Relaxed point defects in MgWO4 (P2/c)

Each is one defect in a periodic cell, named by the atoms that it adds and removes. Nearby atoms may have rearranged, and its site needn't be the most stable one. Unless it was free, the lattice is the bulk crystal's, which may come from another functional.

One W vacancy (Mg16O64W15, charge -6), loosely relaxed in r2SCAN:
95
Lattice="9.3696 -5.6866 0.0348 -9.3696 -5.6866 -0.0348 0.1232 -5.6866 -9.845" pbc="T T T"
O 1.445 -11.318 -9.824
O -3.208 -14.821 -9.55
O 1.311 -14.915 -9.543
O -3.239 -9.125 -9.526
O -3.405 -12.095 -9.386
O 1.301 -8.958 -9.425
O 5.876 -12.071 -9.3
O 1.214 -6.316 -9.315
Mg -4.586 -10.408 -8.694
Mg 0.12 -16.095 -8.553
W -2.182 -13.185 -8.635
Mg 0.169 -10.401 -8.603
Mg 4.735 -10.402 -8.609
W -2.285 -7.499 -8.612
W 2.452 -7.432 -8.607
O -0.972 -12.073 -7.913
O -5.68 -12.003 -7.933
O -1.061 -6.409 -7.862
O 3.602 -8.959 -7.788
O -1.229 -14.812 -7.721
O -5.78 -9.23 -7.705
O -1.258 -9.135 -7.698
O 3.459 -11.317 -7.387
O 1.501 -7.979 -7.084
O -3.303 -7.889 -7.049
O 6.143 -7.863 -7.036
O -3.422 -10.681 -6.928
O 1.092 -10.649 -6.86
O 5.96 -10.636 -6.897
O 1.222 -5.046 -6.893
O 1.357 -13.703 -6.824
W 2.657 -9.834 -6.377
W -6.961 -9.408 -6.379
Mg 0.197 -6.719 -6.192
Mg 0.194 -12.332 -6.116
W -2.265 -9.571 -6.136
W 7.097 -9.527 -6.109
Mg -4.787 -6.615 -6.126
Mg 4.645 -6.545 -6.126
O -1.081 -10.672 -5.372
O -5.791 -10.643 -5.434
O 3.507 -8.024 -5.35
O -1.077 -4.988 -5.448
O -1.264 -7.909 -5.259
O -1.253 -13.571 -5.241
O -5.911 -7.977 -5.186
O 3.677 -10.672 -5.132
O 1.494 -9.262 -4.741
O -3.304 -9.162 -4.598
O 6.091 -9.156 -4.558
O 1.18 -6.551 -4.471
O 1.413 -3.502 -4.514
O -3.477 -6.395 -4.447
O 5.891 -6.381 -4.444
O 1.186 -12.185 -4.321
W 2.437 -7.729 -3.793
Mg 0.13 -4.81 -3.85
Mg -4.862 -10.411 -3.721
Mg 0.271 -10.41 -3.682
W -2.295 -7.509 -3.702
W 7.074 -7.469 -3.666
W -7.029 -7.728 -3.61
Mg 4.649 -10.495 -3.517
O 3.594 -6.499 -3.048
O -1.114 -6.395 -2.958
O -1.111 -12.069 -2.924
O 3.366 -9.189 -2.852
O -5.769 -6.553 -2.931
O -1.285 -9.161 -2.806
O -1.311 -3.47 -2.809
O 3.283 -3.578 -2.626
O 1.32 -7.975 -2.216
O 1.099 -4.985 -2.233
O -3.326 -7.909 -2.144
O 6.032 -7.885 -2.127
O 1.2 -10.642 -1.969
O -3.514 -4.988 -1.953
O 5.86 -4.984 -1.996
O 1.272 -2.335 -2.018
W -2.325 -9.57 -1.268
Mg 0.196 -6.617 -1.272
Mg 4.585 -6.646 -1.253
W -2.316 -3.84 -1.258
Mg -4.786 -6.718 -1.211
Mg 0.134 -0.858 -1.241
W 2.37 -9.408 -1.023
W 2.123 -4.149 -0.99
O -1.168 -10.68 -0.475
O 3.422 -8.016 -0.544
O -5.813 -5.045 -0.509
O -1.18 -4.95 -0.468
O 3.688 -4.963 -0.507
O -1.288 -7.888 -0.353
O 3.28 -2.292 -0.284
O -1.364 -2.177 -0.332

One W vacancy (Mg16O64W15, charge -5, atomic moments summing to 0.9 μB), loosely relaxed in r2SCAN:
95
Lattice="9.3696 -5.6866 0.0348 -9.3696 -5.6866 -0.0348 0.1232 -5.6866 -9.845" pbc="T T T"
O 1.46 -11.377 -9.802
O 1.319 -14.913 -9.556
O -3.217 -14.824 -9.543
O -3.229 -9.133 -9.533
O -3.411 -12.092 -9.388
O 1.344 -8.983 -9.448
O 5.884 -12.077 -9.294
O 1.216 -6.321 -9.327
Mg -4.585 -10.399 -8.687
Mg 0.118 -16.085 -8.561
W -2.202 -13.187 -8.629
Mg 0.149 -10.394 -8.626
Mg 4.755 -10.392 -8.588
W -2.265 -7.501 -8.619
W 2.451 -7.417 -8.607
O -0.981 -12.078 -7.918
O -5.682 -12.009 -7.92
O -1.056 -6.406 -7.861
O 3.556 -8.986 -7.763
O -1.238 -14.82 -7.714
O -5.785 -9.227 -7.691
O -1.249 -9.138 -7.705
O 3.447 -11.381 -7.407
O 1.474 -7.96 -7.09
O -3.29 -7.904 -7.057
O 6.126 -7.873 -7.036
O -3.42 -10.682 -6.927
O 5.947 -10.652 -6.881
O 1.1 -10.646 -6.896
O 1.223 -5.053 -6.9
O 1.347 -13.717 -6.795
W -6.967 -9.426 -6.368
W 2.576 -9.755 -6.332
Mg -4.748 -6.688 -6.152
Mg 0.18 -6.693 -6.175
Mg 0.171 -12.335 -6.135
W -2.258 -9.572 -6.141
W 7.099 -9.538 -6.107
Mg 4.654 -6.544 -6.117
O -1.068 -10.676 -5.384
O -5.794 -10.647 -5.419
O -1.073 -4.988 -5.433
O 3.478 -7.998 -5.342
O -1.26 -7.913 -5.256
O -1.263 -13.579 -5.244
O 3.687 -10.667 -5.226
O -5.909 -7.981 -5.177
O 1.469 -9.249 -4.759
O -3.298 -9.164 -4.602
O 6.082 -9.156 -4.56
O 1.182 -6.533 -4.452
O -3.48 -6.402 -4.453
O 1.424 -3.511 -4.478
O 1.188 -12.16 -4.353
O 5.885 -6.379 -4.432
W 2.447 -7.683 -3.76
Mg 0.111 -4.792 -3.799
Mg -4.832 -10.396 -3.726
Mg 0.242 -10.399 -3.676
W -2.295 -7.512 -3.701
W 7.074 -7.471 -3.666
Mg 4.668 -10.48 -3.57
W -7.038 -7.686 -3.639
O -5.772 -6.533 -2.952
O 3.592 -6.472 -3.013
O -1.106 -12.066 -2.935
O 3.354 -9.199 -2.893
O -1.109 -6.402 -2.95
O -1.291 -9.164 -2.801
O -1.304 -3.47 -2.809
O 3.308 -3.563 -2.608
O 1.318 -7.98 -2.224
O -3.33 -7.913 -2.147
O 6.042 -7.892 -2.124
O 1.093 -4.981 -2.147
O 1.203 -10.647 -1.983
O -3.519 -4.987 -1.97
O 5.848 -4.988 -1.983
O 1.3 -2.312 -2.024
W -2.331 -9.571 -1.262
W -2.32 -3.852 -1.261
Mg -4.772 -6.694 -1.228
Mg 0.162 -6.681 -1.248
Mg 4.609 -6.646 -1.232
Mg 0.124 -0.858 -1.25
W 2.376 -9.425 -1.034
W 2.198 -4.075 -1.032
O 3.435 -8.032 -0.574
O -1.171 -10.682 -0.475
O -5.814 -5.054 -0.502
O -1.169 -4.966 -0.487
O 3.681 -4.957 -0.472
O -1.3 -7.903 -0.345
O 3.304 -2.275 -0.276
O -1.348 -2.186 -0.333

One interstitial Mg atom (Mg17O64W16, charge +1, atomic moments summing to 0.9 μB), loosely relaxed in r2SCAN:
97
Lattice="9.3696 -5.6866 0.0348 -9.3696 -5.6866 -0.0348 0.1232 -5.6866 -9.845" pbc="T T T"
O -3.245 -14.828 -9.532
O 1.435 -14.834 -9.535
O -3.207 -9.163 -9.535
O 1.422 -9.149 -9.533
O -3.432 -12.053 -9.355
O 1.256 -12.077 -9.349
O 5.929 -12.077 -9.333
O 1.251 -6.391 -9.335
Mg 0.114 -16.104 -8.618
W -2.249 -13.184 -8.634
W 2.455 -13.192 -8.606
Mg -4.578 -10.376 -8.636
Mg 0.1 -10.417 -8.618
Mg 4.791 -10.399 -8.601
W -2.243 -7.504 -8.63
W 2.462 -7.497 -8.603
O -5.724 -12.054 -7.918
O -1.037 -12.078 -7.902
O 3.654 -12.079 -7.869
O -1.043 -6.39 -7.889
O -1.21 -14.836 -7.704
O -5.949 -9.164 -7.737
O -1.222 -9.147 -7.703
O 3.458 -9.142 -7.704
O 1.411 -13.613 -7.053
O -3.267 -7.929 -7.087
O 1.432 -7.943 -7.065
O 6.116 -7.915 -7.037
O -3.467 -10.672 -6.917
O 1.233 -10.69 -6.908
O 5.916 -10.66 -6.866
O 1.2 -5.017 -6.888
Mg 0.093 -12.296 -6.219
W -6.987 -9.57 -6.194
W -2.258 -9.577 -6.169
W 7.143 -9.561 -6.155
Mg 0.075 -6.718 -6.193
Mg -4.573 -6.638 -6.201
Mg 4.718 -6.641 -6.19
W 2.43 -9.591 -6.148
O -5.79 -10.679 -5.446
O -1.067 -10.697 -5.42
O 3.631 -10.704 -5.402
O -1.076 -4.998 -5.402
O -5.892 -7.947 -5.294
O -1.268 -7.94 -5.249
O 3.441 -7.946 -5.232
O 8.11 -7.904 -5.177
O 1.401 -9.195 -4.606
O -3.305 -9.147 -4.62
O 6.053 -9.096 -4.582
O 1.337 -3.509 -4.579
O 1.186 -6.475 -4.473
O 5.767 -6.282 -4.464
O 1.213 -12.203 -4.429
O -3.472 -6.379 -4.449
Mg -4.678 -10.374 -3.72
Mg 0.045 -10.444 -3.696
Mg 4.768 -10.375 -3.672
W -6.72 -7.478 -3.683
W -2.319 -7.537 -3.707
W 2.409 -7.537 -3.685
W 6.81 -7.478 -3.706
Mg 0.047 -5.009 -3.697
Mg 0.045 -2.302 -3.696
O -1.125 -12.203 -2.964
O -1.096 -6.474 -2.921
O 3.562 -6.38 -2.944
O -5.675 -6.281 -2.928
O -1.311 -9.195 -2.786
O -5.963 -9.097 -2.808
O 3.396 -9.147 -2.772
O -1.248 -3.508 -2.812
O -3.35 -7.945 -2.16
O 1.348 -2.219 -2.179
O 1.358 -7.941 -2.144
O 5.98 -7.945 -2.099
O 1.156 -10.697 -1.971
O -3.49 -4.99 -1.98
O 1.164 -4.999 -1.989
O 5.827 -5.017 -1.955
W -2.341 -9.591 -1.244
W 2.349 -9.578 -1.223
Mg 0.015 -6.718 -1.2
Mg -4.629 -6.642 -1.202
Mg 4.66 -6.637 -1.19
W -2.291 -3.885 -1.232
W 2.316 -3.876 -1.203
Mg -0.002 -0.923 -1.173
O -1.144 -10.689 -0.483
O -5.812 -4.986 -0.51
O -1.111 -5.018 -0.502
O 3.543 -4.975 -0.489
O -1.343 -7.942 -0.327
O 3.356 -7.93 -0.305
O -1.324 -2.239 -0.34
O 3.343 -2.23 -0.32

One interstitial W atom (Mg16O64W17, charge +6), loosely relaxed in r2SCAN:
97
Lattice="9.3696 -5.6866 0.0348 -9.3696 -5.6866 -0.0348 0.1232 -5.6866 -9.845" pbc="T T T"
O -3.224 -14.797 -9.498
O 1.445 -14.816 -9.504
O -3.428 -11.968 -9.469
O -3.366 -9.137 -9.478
O 1.389 -9.096 -9.486
O 1.23 -12.04 -9.366
O 5.944 -12.03 -9.338
O 1.23 -6.375 -9.341
W -2.237 -13.076 -8.782
Mg 0.175 -16.102 -8.626
W 2.463 -13.12 -8.645
Mg -4.703 -10.429 -8.621
Mg 0.155 -10.424 -8.627
Mg 4.721 -10.378 -8.621
W 2.427 -7.46 -8.568
W -2.245 -7.375 -8.551
O -1.088 -12.066 -7.886
O -5.757 -12.017 -7.873
O 3.655 -12.02 -7.894
O -5.896 -9.075 -7.751
O -1.253 -9.146 -7.804
O -1.047 -6.306 -7.827
O -1.19 -14.821 -7.748
O 3.44 -9.122 -7.707
O 1.412 -13.565 -7.1
O 6.017 -7.851 -7.09
O -3.233 -7.858 -7.038
O 1.423 -7.919 -7.036
O -3.492 -10.67 -6.935
O 1.196 -10.689 -6.907
O 5.91 -10.607 -6.871
O 1.197 -4.959 -6.885
W 6.976 -9.274 -6.384
W -2.23 -9.588 -6.31
W -6.988 -9.457 -6.279
Mg 0.102 -12.354 -6.159
W 2.419 -9.599 -6.191
Mg -4.654 -6.619 -6.195
Mg 0.142 -6.642 -6.135
Mg 4.6 -6.559 -6.102
O -1.123 -10.654 -5.43
O 3.616 -10.714 -5.442
O -1.145 -4.903 -5.379
O -5.897 -10.617 -5.347
O -5.921 -7.878 -5.268
O 7.995 -7.873 -5.252
O -1.265 -7.95 -5.248
O 3.485 -8.007 -5.211
O -3.409 -9.162 -4.665
O -8.018 -9.025 -4.729
O 1.396 -9.197 -4.621
O 6.15 -9.302 -4.49
O 1.175 -12.042 -4.438
O 1.19 -6.529 -4.439
O -3.28 -6.283 -4.354
O 5.821 -6.336 -4.423
W -2.403 -7.925 -3.758
Mg -4.669 -10.424 -3.686
Mg 0.097 -10.43 -3.711
Mg 4.516 -10.391 -3.688
W 2.392 -7.675 -3.691
W -6.992 -7.46 -3.749
W 7.03 -7.393 -3.681
W -1.885 -4.97 -3.719
Mg 1.934 -4.903 -3.684
O -1.123 -12.049 -2.96
O -5.75 -6.387 -2.996
O -1.12 -6.432 -2.977
O 3.463 -6.345 -2.999
O -6.088 -9.226 -2.872
O -1.304 -9.163 -2.798
O -1.209 -3.525 -2.83
O 3.397 -9.129 -2.724
O -3.382 -7.932 -2.168
O -3.3 -4.876 -2.205
O 1.318 -7.986 -2.145
O 6.079 -7.908 -2.132
O 1.382 -2.212 -2.138
O 1.146 -10.692 -1.962
O 1.179 -4.979 -1.873
O 5.847 -4.988 -1.95
Mg -4.767 -6.666 -1.263
Mg 0.108 -6.627 -1.269
W -2.366 -9.599 -1.17
W 2.307 -9.58 -1.182
Mg 4.603 -6.63 -1.242
Mg 0.069 -0.961 -1.244
W 2.325 -3.8 -1.121
W -2.378 -3.712 -1.002
O -1.147 -10.671 -0.472
O -5.799 -4.989 -0.548
O -1.189 -4.92 -0.473
O 3.567 -4.939 -0.492
O -1.351 -7.848 -0.41
O 3.333 -7.898 -0.332
O -1.372 -2.192 -0.34
O 3.35 -2.219 -0.269

One interstitial W atom (Mg16O64W17, charge +5, atomic moments summing to 0.9 μB), loosely relaxed in r2SCAN:
97
Lattice="9.3696 -5.6866 0.0348 -9.3696 -5.6866 -0.0348 0.1232 -5.6866 -9.845" pbc="T T T"
O -3.216 -14.792 -9.512
O 1.443 -14.813 -9.503
O -3.425 -11.974 -9.469
O -3.345 -9.142 -9.51
O 1.396 -9.092 -9.482
O 1.237 -12.028 -9.351
O 5.945 -12.048 -9.341
O 1.24 -6.37 -9.342
W -2.233 -13.091 -8.789
Mg 0.158 -16.103 -8.629
W 2.469 -13.114 -8.641
Mg -4.673 -10.419 -8.626
Mg 0.125 -10.405 -8.616
Mg 4.746 -10.374 -8.622
W 2.439 -7.453 -8.568
W -2.245 -7.403 -8.553
O -1.087 -12.078 -7.889
O -5.749 -12.009 -7.87
O 3.661 -12.018 -7.889
O -5.897 -9.077 -7.753
O -1.271 -9.137 -7.776
O -1.048 -6.317 -7.838
O -1.192 -14.822 -7.743
O 3.44 -9.117 -7.711
O 1.417 -13.559 -7.095
O 6.015 -7.849 -7.091
O -3.25 -7.86 -7.05
O 1.427 -7.905 -7.038
O -3.499 -10.671 -6.923
O 1.189 -10.681 -6.914
O 5.899 -10.598 -6.874
O 1.196 -4.954 -6.892
W 6.97 -9.269 -6.371
W -2.256 -9.589 -6.252
W -6.987 -9.458 -6.278
Mg 0.09 -12.346 -6.161
W 2.406 -9.589 -6.195
Mg -4.643 -6.621 -6.182
Mg 0.132 -6.634 -6.143
Mg 4.622 -6.562 -6.096
O 3.593 -10.713 -5.451
O -1.106 -10.668 -5.435
O -1.17 -4.933 -5.389
O -5.892 -10.612 -5.348
O -5.93 -7.876 -5.269
O -1.249 -7.926 -5.257
O 8.006 -7.887 -5.251
O 3.482 -8.003 -5.213
O -3.343 -9.154 -4.658
O -8.022 -9.029 -4.731
O 1.393 -9.196 -4.619
O 6.126 -9.277 -4.502
O 1.172 -12.042 -4.439
O 1.198 -6.527 -4.45
O 5.827 -6.368 -4.419
O -3.407 -6.278 -4.411
W -1.977 -5.056 -3.765
Mg -4.627 -10.388 -3.705
Mg 0.079 -10.433 -3.708
Mg 4.497 -10.394 -3.702
W -2.323 -7.8 -3.729
W 2.398 -7.664 -3.69
W -6.998 -7.463 -3.748
W 7.039 -7.425 -3.664
Mg 1.92 -4.897 -3.676
O -5.771 -6.383 -2.986
O 3.467 -6.337 -3.002
O -1.112 -12.072 -2.95
O -6.088 -9.225 -2.874
O -1.055 -6.435 -2.901
O -1.301 -9.206 -2.787
O -1.284 -3.534 -2.842
O 3.393 -9.13 -2.729
O -3.364 -7.926 -2.17
O -3.338 -4.914 -2.203
O 1.329 -7.979 -2.14
O 6.053 -7.904 -2.122
O 1.378 -2.214 -2.135
O 1.149 -10.691 -1.96
O 1.196 -4.98 -1.857
O 5.837 -4.999 -1.947
Mg -4.742 -6.657 -1.274
W -2.351 -9.604 -1.207
W 2.306 -9.575 -1.18
Mg 0.116 -6.621 -1.25
Mg 4.62 -6.623 -1.24
Mg 0.06 -0.964 -1.237
W 2.335 -3.795 -1.117
W -2.353 -3.729 -1.047
O -1.148 -10.677 -0.471
O -5.799 -4.981 -0.544
O -1.179 -4.935 -0.477
O 3.574 -4.931 -0.481
O -1.33 -7.856 -0.402
O 3.332 -7.889 -0.332
O -1.357 -2.208 -0.344
O 3.357 -2.205 -0.273

O in place of one Mg atom (Mg15O65W16, charge +2), loosely relaxed in r2SCAN:
96
Lattice="9.3696 -5.6866 0.0348 -9.3696 -5.6866 -0.0348 0.1232 -5.6866 -9.845" pbc="T T T"
O -3.303 -9.17 -9.578
O -3.128 -14.801 -9.509
O 1.481 -9.158 -9.505
O -3.446 -12.019 -9.425
O 1.342 -6.432 -9.368
O 1.241 -12.066 -9.313
O 5.877 -12.09 -9.344
O 0.932 -14.827 -9.249
W -2.211 -13.09 -8.775
O 0.085 -15.551 -8.582
Mg -4.629 -10.388 -8.604
Mg 0.109 -10.357 -8.617
Mg 4.849 -10.385 -8.63
W -2.265 -7.507 -8.636
W 2.479 -7.502 -8.595
W 2.425 -13.091 -8.449
O -0.8 -14.805 -7.927
O -5.658 -12.09 -7.891
O -1.027 -12.058 -7.92
O -1.128 -6.438 -7.859
O 3.667 -12.022 -7.815
O -6.036 -9.121 -7.762
O -1.263 -9.159 -7.728
O 3.52 -9.171 -7.658
O -3.323 -7.982 -7.089
O 6.353 -8.029 -7.12
O 1.446 -7.944 -7.055
O 1.369 -13.555 -6.975
O -3.46 -10.73 -6.915
O 1.24 -10.681 -6.883
O 5.964 -10.656 -6.903
O 1.299 -5.047 -6.754
W -2.288 -9.579 -6.182
W 2.46 -9.582 -6.161
Mg 0.063 -6.64 -6.25
Mg 0.027 -12.272 -6.115
W -6.939 -9.575 -6.111
Mg -4.586 -6.716 -6.144
Mg 4.786 -6.644 -6.14
W 7.009 -9.549 -5.977
O -1.053 -4.947 -5.458
O -5.711 -10.67 -5.41
O -1.072 -10.667 -5.415
O 3.638 -10.703 -5.402
O -1.25 -7.92 -5.273
O -5.963 -7.919 -5.239
O 3.442 -7.907 -5.24
O 8.081 -7.942 -5.209
O -3.29 -9.149 -4.628
O 1.436 -9.133 -4.576
O 1.377 -3.448 -4.559
O 5.988 -9.25 -4.549
O -3.468 -6.4 -4.478
O 1.18 -6.344 -4.454
O 1.172 -12.057 -4.4
O 5.895 -6.445 -4.414
W 2.347 -7.471 -3.762
Mg 4.74 -10.593 -3.682
Mg -4.636 -10.384 -3.71
Mg 0.063 -10.378 -3.7
W -7.022 -7.497 -3.687
W -2.255 -7.499 -3.729
Mg 0.033 -4.693 -3.684
W 7.121 -7.474 -3.598
O -1.073 -6.373 -2.988
O -1.084 -12.033 -2.932
O -5.804 -6.397 -2.949
O 3.575 -6.448 -2.939
O 3.492 -9.257 -2.815
O -5.982 -9.145 -2.791
O -1.28 -9.138 -2.821
O -1.337 -3.447 -2.812
O -3.312 -7.912 -2.183
O 1.39 -7.946 -2.15
O 6.027 -7.906 -2.116
O 1.344 -2.225 -2.111
O -3.538 -5.014 -1.991
O 1.167 -4.979 -1.969
O 5.808 -4.979 -1.978
O 1.147 -10.622 -1.921
W 2.476 -9.55 -1.387
W -2.329 -9.577 -1.301
Mg -4.69 -6.714 -1.28
Mg 0.067 -6.589 -1.273
Mg 4.699 -6.625 -1.225
W -2.362 -3.894 -1.229
W 2.384 -3.891 -1.204
Mg 0.027 -0.943 -1.13
O -1.212 -10.739 -0.61
O -5.861 -4.975 -0.488
O -1.142 -4.993 -0.506
O 3.555 -5.045 -0.471
O -1.275 -7.873 -0.409
O -1.35 -2.257 -0.329
O 3.414 -2.293 -0.298
O 3.083 -8.052 -0.229

O in place of one Mg atom (Mg15O65W16, charge -2), loosely relaxed in r2SCAN:
96
Lattice="9.3696 -5.6866 0.0348 -9.3696 -5.6866 -0.0348 0.1232 -5.6866 -9.845" pbc="T T T"
O 1.139 -14.472 -9.599
O -3.256 -9.173 -9.553
O 1.477 -9.257 -9.499
O 6.128 -9.148 -9.474
O -3.466 -12.067 -9.357
O 1.253 -6.679 -9.434
O 1.6 -15.822 -9.304
O 5.913 -12.073 -9.333
O 1.264 -12.027 -9.321
Mg -4.66 -10.399 -8.685
W -2.272 -13.189 -8.609
Mg 0.082 -10.422 -8.594
Mg 4.821 -10.404 -8.59
W 2.476 -7.567 -8.586
W -2.245 -7.502 -8.627
W 2.465 -13.106 -8.524
O -1.057 -12.07 -7.88
O -5.751 -12.047 -7.908
O 3.675 -11.999 -7.81
O -1.095 -6.468 -7.824
O -1.283 -14.762 -7.664
O -1.257 -9.169 -7.717
O 3.459 -9.187 -7.666
O -5.962 -9.1 -7.736
O -3.308 -7.941 -7.077
O 1.422 -13.57 -7.014
O 1.419 -7.964 -7.032
O 6.04 -7.887 -7.034
O -3.498 -10.666 -6.922
O 1.207 -10.704 -6.872
O 5.912 -10.672 -6.861
O 1.293 -5.076 -6.717
W -6.965 -9.572 -6.158
W -2.304 -9.556 -6.176
Mg 0.079 -6.632 -6.189
Mg 0.039 -12.343 -6.142
W 2.397 -9.583 -6.123
W 7.139 -9.559 -6.147
Mg -4.586 -6.637 -6.136
Mg 4.726 -6.627 -6.14
O -1.1 -10.674 -5.427
O 3.607 -10.678 -5.37
O -5.714 -10.64 -5.409
O -1.06 -4.985 -5.39
O -1.276 -7.914 -5.256
O -5.942 -7.893 -5.227
O 3.424 -7.933 -5.224
O 8.091 -7.911 -5.209
O 1.367 -9.166 -4.594
O -3.312 -9.131 -4.62
O 6.067 -9.13 -4.567
O 1.375 -3.449 -4.569
O 1.166 -12.081 -4.421
O -3.485 -6.363 -4.445
O 1.19 -6.442 -4.393
O 5.857 -6.373 -4.409
Mg -4.64 -10.384 -3.693
Mg 0.001 -10.413 -3.704
W -6.996 -7.495 -3.7
W -2.3 -7.489 -3.696
W 2.42 -7.531 -3.66
W 7.03 -7.514 -3.671
Mg 0.048 -4.736 -3.688
Mg 4.717 -10.381 -3.649
O -1.121 -12.098 -2.973
O -5.793 -6.382 -2.975
O -1.093 -6.388 -2.943
O 3.599 -6.394 -2.927
O 3.351 -9.167 -2.765
O -5.988 -9.146 -2.799
O -1.31 -9.132 -2.799
O -1.292 -3.458 -2.775
O -3.365 -7.894 -2.19
O 1.36 -7.909 -2.113
O 6.013 -7.931 -2.115
O 1.355 -2.237 -2.107
O 1.111 -10.644 -2.027
O -3.486 -5.008 -2.011
O 1.16 -5.004 -1.972
O 5.802 -4.959 -1.952
W -2.328 -9.567 -1.226
W 2.254 -9.56 -1.164
Mg 0.005 -6.659 -1.213
Mg 4.692 -6.665 -1.194
Mg -4.695 -6.642 -1.25
W -2.323 -3.892 -1.234
W 2.364 -3.903 -1.209
Mg -0.016 -0.93 -1.206
O -1.208 -10.743 -0.605
O -5.748 -4.974 -0.635
O -1.124 -5.001 -0.484
O 3.557 -5.039 -0.482
O -1.402 -7.882 -0.355
O 3.407 -2.309 -0.29
O -1.345 -2.246 -0.331
O 3.322 -7.941 -0.221

O in place of one Mg atom (Mg15O65W16, charge -4), loosely relaxed in r2SCAN:
96
Lattice="9.3696 -5.6866 0.0348 -9.3696 -5.6866 -0.0348 0.1232 -5.6866 -9.845" pbc="T T T"
O -3.216 -14.784 -9.571
O 1.512 -14.774 -9.567
O -3.223 -9.199 -9.522
O 1.472 -9.172 -9.534
O -3.466 -12.051 -9.375
O 1.29 -12.077 -9.355
O 1.317 -6.491 -9.436
O 5.98 -12.058 -9.296
Mg -4.562 -10.465 -8.651
Mg 0.126 -10.354 -8.678
W 2.51 -13.197 -8.633
W -2.144 -13.111 -8.626
W -2.222 -7.57 -8.624
W 2.452 -7.52 -8.601
Mg 4.932 -10.379 -8.486
O -1.138 -11.73 -8.079
O -5.722 -12.089 -7.884
O 3.699 -12.08 -7.881
O 7.605 -10.362 -7.876
O -5.874 -9.179 -7.772
O -0.922 -6.748 -7.833
O -1.254 -9.224 -7.699
O 3.415 -9.201 -7.678
O -0.923 -13.993 -7.44
O -3.287 -7.955 -7.064
O 1.414 -7.934 -7.051
O 6.068 -7.934 -7.123
O 1.563 -13.577 -7.033
O -3.491 -10.697 -6.893
O 1.172 -10.711 -6.916
O 1.326 -5.057 -6.795
O 5.625 -10.544 -6.592
W 7.25 -9.601 -6.375
Mg -0.023 -12.474 -6.306
W -6.912 -9.578 -6.206
W -2.271 -9.594 -6.169
Mg 4.785 -6.706 -6.151
Mg -4.578 -6.618 -6.162
Mg 0.091 -6.586 -6.155
W 2.355 -9.603 -6.147
O -5.698 -10.667 -5.425
O -1.089 -10.736 -5.434
O -1.018 -4.999 -5.391
O 3.472 -10.722 -5.325
O -1.249 -7.947 -5.265
O -5.89 -7.906 -5.235
O 3.419 -7.949 -5.235
O 8.142 -7.967 -5.127
O -7.937 -9.153 -4.629
O -3.287 -9.151 -4.612
O 1.333 -9.151 -4.603
O 1.173 -12.111 -4.472
O 6.093 -9.118 -4.476
O -3.488 -6.406 -4.43
O 1.217 -6.41 -4.407
O 5.847 -6.374 -4.431
Mg -0.011 -10.5 -3.702
Mg -4.604 -10.42 -3.725
Mg 4.765 -10.389 -3.728
W 6.996 -7.588 -3.721
W -6.985 -7.496 -3.741
W -2.269 -7.507 -3.712
W 2.423 -7.527 -3.678
Mg 0.041 -4.701 -3.718
O -1.122 -12.161 -2.965
O -5.793 -6.393 -2.962
O -1.063 -6.4 -2.964
O 3.603 -6.4 -2.929
O -5.944 -9.155 -2.804
O 3.382 -9.154 -2.792
O -1.28 -9.143 -2.821
O -1.265 -3.487 -2.756
O -3.331 -7.903 -2.196
O 1.368 -7.919 -2.131
O 6.046 -7.939 -2.054
O 1.379 -2.242 -2.144
O 1.151 -10.687 -2.006
O -3.533 -5.009 -2.004
O 1.208 -4.991 -1.978
O 5.812 -4.959 -1.97
W -2.327 -3.893 -1.266
W -2.312 -9.568 -1.237
W 2.323 -9.579 -1.212
Mg -4.65 -6.66 -1.244
Mg 0.041 -6.651 -1.241
Mg 4.77 -6.626 -1.189
W 2.417 -3.883 -1.223
Mg -0.021 -0.966 -1.221
O -1.191 -10.761 -0.648
O -1.085 -4.995 -0.574
O -5.825 -5.001 -0.523
O 3.596 -4.992 -0.453
O -1.315 -7.893 -0.382
O 3.437 -7.903 -0.331
O -1.308 -2.298 -0.331
O 3.402 -2.271 -0.306
